Relaxed structures from a DFT study of Mg on Ru's site at the basal ⟨a⟩ edge dislocation in Ru (P63/mmc)

They can include metastable forms and reference structures, such as a clean host or a free molecule. Learned potentials proposed many of the starting structures, and made any amorphous part.

The defect in the perfect supercell (MgRu255), relaxed in PBEsol with the first 18 atoms held:
256
Lattice="21.528 0 0 10.764 16.9908 0 0 0 9.3219" pbc="T T T"
Ru 9.419 6.372 0.775
Ru 12.11 6.372 0.775
Ru 20.183 10.619 0.775
Ru 22.874 10.619 0.775
Ru 10.764 0 1.555
Ru 10.764 4.248 1.555
Ru 21.528 12.743 1.555
Ru 10.764 2.124 3.106
Ru 21.528 14.867 3.106
Ru 9.419 6.372 5.436
Ru 12.11 6.372 5.436
Ru 20.183 10.619 5.436
Ru 22.874 10.619 5.436
Ru 10.764 0 6.216
Ru 10.764 4.248 6.216
Ru 21.528 12.743 6.216
Ru 10.764 2.124 7.767
Ru 21.528 14.867 7.767
Ru 4.039 2.129 0.773
Ru 6.73 2.122 0.776
Ru 9.418 2.123 0.774
Ru 12.11 2.123 0.775
Ru 14.798 2.123 0.777
Ru 17.488 2.129 0.774
Ru 20.17 2.176 0.769
Ru 22.886 2.175 0.769
Ru 4.039 6.375 0.775
Ru 6.728 6.372 0.775
Ru 14.8 6.372 0.775
Ru 17.489 6.375 0.775
Ru 20.181 6.376 0.776
Ru 22.875 6.376 0.776
Ru 6.725 10.616 0.774
Ru 9.417 10.615 0.775
Ru 12.11 10.615 0.775
Ru 14.803 10.616 0.775
Ru 17.492 10.619 0.775
Ru 25.564 10.619 0.775
Ru 9.405 14.816 0.768
Ru 12.121 14.816 0.769
Ru 14.803 14.862 0.774
Ru 17.494 14.869 0.776
Ru 20.181 14.868 0.775
Ru 22.873 14.868 0.775
Ru 25.562 14.869 0.777
Ru 28.252 14.861 0.774
Mg 0 0 1.556
Ru 2.728 0 1.558
Ru 5.372 0.001 1.552
Ru 8.078 0 1.555
Ru 13.452 0 1.555
Ru 16.157 -0.001 1.553
Ru 18.802 -0.001 1.557
Ru 5.385 4.249 1.556
Ru 8.076 4.246 1.554
Ru 13.453 4.246 1.555
Ru 16.145 4.25 1.555
Ru 21.529 4.239 1.555
Ru 2.7 4.259 1.557
Ru 18.829 4.26 1.558
Ru 5.383 8.496 1.556
Ru 8.073 8.49 1.556
Ru 10.765 8.505 1.555
Ru 13.456 8.49 1.555
Ru 16.147 8.495 1.556
Ru 18.838 8.501 1.555
Ru 21.529 8.486 1.556
Ru 24.22 8.5 1.556
Ru 8.065 12.731 1.558
Ru 13.464 12.731 1.557
Ru 16.148 12.741 1.555
Ru 18.84 12.744 1.554
Ru 24.218 12.744 1.555
Ru 26.908 12.741 1.556
Ru 10.764 12.752 1.555
Ru 2.684 2.119 3.102
Ru 5.382 2.126 3.106
Ru 8.072 2.125 3.104
Ru 13.455 2.125 3.105
Ru 16.145 2.126 3.106
Ru 18.843 2.119 3.103
Ru 21.528 2.175 3.121
Ru 5.382 6.372 3.106
Ru 8.073 6.372 3.105
Ru 10.764 6.367 3.105
Ru 13.455 6.372 3.106
Ru 16.145 6.371 3.106
Ru 18.837 6.368 3.106
Ru 21.528 6.375 3.107
Ru 24.219 6.367 3.105
Ru 8.073 10.623 3.105
Ru 10.763 10.616 3.106
Ru 13.455 10.623 3.105
Ru 16.146 10.62 3.105
Ru 18.837 10.62 3.106
Ru 21.528 10.623 3.105
Ru 24.219 10.619 3.105
Ru 26.91 10.619 3.106
Ru 10.764 14.815 3.121
Ru 13.448 14.872 3.103
Ru 16.146 14.866 3.106
Ru 18.836 14.867 3.104
Ru 24.22 14.866 3.105
Ru 26.909 14.864 3.107
Ru 29.608 14.872 3.103
Ru 1.368 0.001 3.912
Ru 4.039 0 3.885
Ru 6.729 0 3.885
Ru 9.418 0 3.885
Ru 12.112 -0.001 3.885
Ru 14.799 0 3.885
Ru 17.491 0 3.885
Ru 20.161 0 3.912
Ru 4.036 4.245 3.884
Ru 6.729 4.248 3.885
Ru 9.418 4.247 3.886
Ru 12.11 4.247 3.886
Ru 14.8 4.247 3.885
Ru 17.492 4.246 3.884
Ru 20.176 4.26 3.89
Ru 22.88 4.261 3.89
Ru 6.729 8.495 3.885
Ru 9.418 8.49 3.885
Ru 12.111 8.49 3.885
Ru 14.801 8.495 3.885
Ru 17.493 8.496 3.885
Ru 20.183 8.501 3.885
Ru 22.875 8.5 3.885
Ru 25.565 8.495 3.886
Ru 9.412 12.73 3.889
Ru 12.116 12.731 3.889
Ru 14.801 12.745 3.884
Ru 17.492 12.744 3.885
Ru 20.183 12.744 3.886
Ru 22.875 12.744 3.886
Ru 25.564 12.743 3.886
Ru 28.256 12.746 3.884
Ru 4.037 2.124 5.435
Ru 6.728 2.124 5.435
Ru 9.418 2.124 5.436
Ru 12.109 2.123 5.436
Ru 14.799 2.123 5.436
Ru 17.491 2.125 5.434
Ru 20.181 2.132 5.438
Ru 22.876 2.132 5.438
Ru 4.038 6.373 5.436
Ru 6.728 6.371 5.435
Ru 14.801 6.37 5.435
Ru 17.49 6.373 5.435
Ru 20.181 6.376 5.438
Ru 22.875 6.376 5.438
Ru 6.726 10.618 5.435
Ru 9.418 10.615 5.437
Ru 12.111 10.615 5.438
Ru 14.802 10.618 5.435
Ru 17.492 10.621 5.435
Ru 25.564 10.621 5.435
Ru 9.417 14.859 5.438
Ru 12.111 14.859 5.438
Ru 14.801 14.866 5.435
Ru 17.493 14.867 5.435
Ru 20.182 14.868 5.436
Ru 22.873 14.868 5.436
Ru 25.563 14.867 5.435
Ru 28.255 14.866 5.435
Ru 0 0.001 6.213
Ru 2.68 -0.001 6.219
Ru 5.387 0 6.217
Ru 8.074 0 6.216
Ru 13.455 0 6.216
Ru 16.142 0 6.216
Ru 18.849 0 6.219
Ru 5.384 4.248 6.216
Ru 8.075 4.248 6.216
Ru 13.454 4.248 6.216
Ru 16.145 4.247 6.216
Ru 21.529 4.248 6.218
Ru 2.694 4.251 6.216
Ru 18.835 4.25 6.215
Ru 5.383 8.495 6.216
Ru 8.074 8.495 6.216
Ru 10.765 8.493 6.217
Ru 13.456 8.494 6.216
Ru 16.147 8.496 6.216
Ru 18.837 8.496 6.216
Ru 21.529 8.498 6.218
Ru 24.221 8.496 6.216
Ru 8.072 12.74 6.216
Ru 10.764 12.743 6.218
Ru 13.458 12.74 6.216
Ru 16.148 12.743 6.216
Ru 18.838 12.743 6.216
Ru 24.219 12.743 6.216
Ru 26.909 12.743 6.216
Ru 2.694 2.129 7.765
Ru 5.383 2.124 7.764
Ru 8.073 2.124 7.766
Ru 13.454 2.123 7.766
Ru 16.145 2.124 7.766
Ru 18.834 2.129 7.766
Ru 21.528 2.12 7.776
Ru 5.383 6.372 7.766
Ru 8.073 6.371 7.766
Ru 10.764 6.372 7.766
Ru 13.455 6.371 7.767
Ru 16.145 6.373 7.766
Ru 18.835 6.377 7.766
Ru 21.529 6.369 7.767
Ru 24.221 6.376 7.766
Ru 8.071 10.614 7.765
Ru 10.764 10.622 7.768
Ru 13.456 10.615 7.765
Ru 16.147 10.618 7.766
Ru 18.837 10.62 7.766
Ru 21.528 10.619 7.767
Ru 24.218 10.62 7.766
Ru 26.909 10.618 7.766
Ru 10.764 14.872 7.776
Ru 13.458 14.862 7.766
Ru 16.147 14.866 7.765
Ru 18.837 14.867 7.766
Ru 24.219 14.867 7.766
Ru 26.909 14.867 7.765
Ru 29.597 14.862 7.766
Ru 1.359 0 8.518
Ru 4.036 -0.001 8.547
Ru 6.729 0 8.544
Ru 9.417 0 8.546
Ru 12.111 0 8.546
Ru 14.8 0 8.545
Ru 17.493 0 8.548
Ru 20.17 -0.001 8.517
Ru 4.039 4.249 8.547
Ru 6.728 4.248 8.547
Ru 9.419 4.247 8.546
Ru 12.11 4.247 8.547
Ru 14.801 4.248 8.546
Ru 17.489 4.249 8.547
Ru 20.182 4.261 8.54
Ru 22.875 4.261 8.54
Ru 6.728 8.493 8.546
Ru 9.419 8.49 8.547
Ru 12.11 8.49 8.547
Ru 14.802 8.494 8.547
Ru 17.491 8.497 8.547
Ru 20.183 8.501 8.547
Ru 22.874 8.5 8.547
Ru 25.566 8.497 8.546
Ru 9.417 12.729 8.539
Ru 12.111 12.73 8.539
Ru 14.803 12.742 8.547
Ru 17.492 12.743 8.547
Ru 20.183 12.744 8.547
Ru 22.874 12.744 8.547
Ru 25.565 12.742 8.547
Ru 28.253 12.742 8.546
